Relaxed point defects in PbSnAg4Mg2S8 (P-4)

Each is one defect in a periodic cell, named by the atoms that it adds and removes. Nearby atoms may have rearranged, and its site needn't be the most stable one. Unless it was free, the lattice is the bulk crystal's, which may come from another functional.

One Ag vacancy (Ag15Mg8Pb4S32Sn4), relaxed in r2SCAN+rVV10:
63
Lattice="-11.651 0 0 0 -11.651 0 17.4765 17.4765 11.2719" pbc="T T T"
Ag -2.915 -8.726 0.002
Pb 0 -5.825 0
Ag -8.736 -2.925 0.002
Pb -5.825 0 0
Pb 0 0 0.029
S -1.464 -7.264 1.489
S -7.308 -7.237 1.463
S -4.343 -4.414 1.463
S 1.464 -4.387 1.489
S -7.327 -1.407 1.478
S -1.488 -1.426 1.492
S -4.324 1.407 1.478
S 1.488 1.426 1.492
Mg -2.911 -5.834 2.851
Mg 2.911 -5.817 2.851
Ag -5.834 -2.915 2.853
Ag 0.061 -2.838 2.944
Mg -2.881 0.022 2.913
Mg 2.881 -0.022 2.913
Ag -0.061 2.838 2.944
Ag -5.817 2.915 2.853
S -1.56 -4.345 4.237
S 1.56 4.345 4.237
S 4.266 -4.346 4.259
S -4.279 -1.488 4.252
S 4.279 1.488 4.252
S -4.266 4.346 4.259
S 1.508 -1.389 4.377
S -1.508 1.389 4.377
Sn 2.888 -2.88 5.616
Ag 5.825 0 5.649
Sn -2.888 2.88 5.616
Ag 0 5.825 5.623
Ag 5.825 5.825 5.636
Sn 2.88 2.888 5.655
Sn -2.88 8.763 5.655
S 1.389 1.508 6.895
S 10.262 10.143 6.895
S 7.306 1.56 7.034
S 4.346 4.266 7.013
S 10.163 4.279 7.02
S 1.488 7.372 7.02
S 7.305 7.385 7.013
S 4.345 10.091 7.034
Ag 8.813 11.59 8.328
Ag 2.838 11.712 8.328
Mg 5.817 2.911 8.421
Mg 11.673 2.881 8.359
Ag 2.915 5.817 8.419
Ag 8.736 5.834 8.419
Mg 5.834 8.74 8.421
Mg 11.629 8.77 8.359
S 7.237 4.343 9.809
S 13.058 4.324 9.793
S 4.414 7.308 9.809
S 10.244 7.327 9.793
S 7.264 10.187 9.782
S 13.077 10.163 9.779
S 4.387 13.115 9.782
S 10.225 13.139 9.779
Pb 11.651 11.651 11.243
Ag 8.726 8.736 11.27
Ag 14.576 14.566 11.27
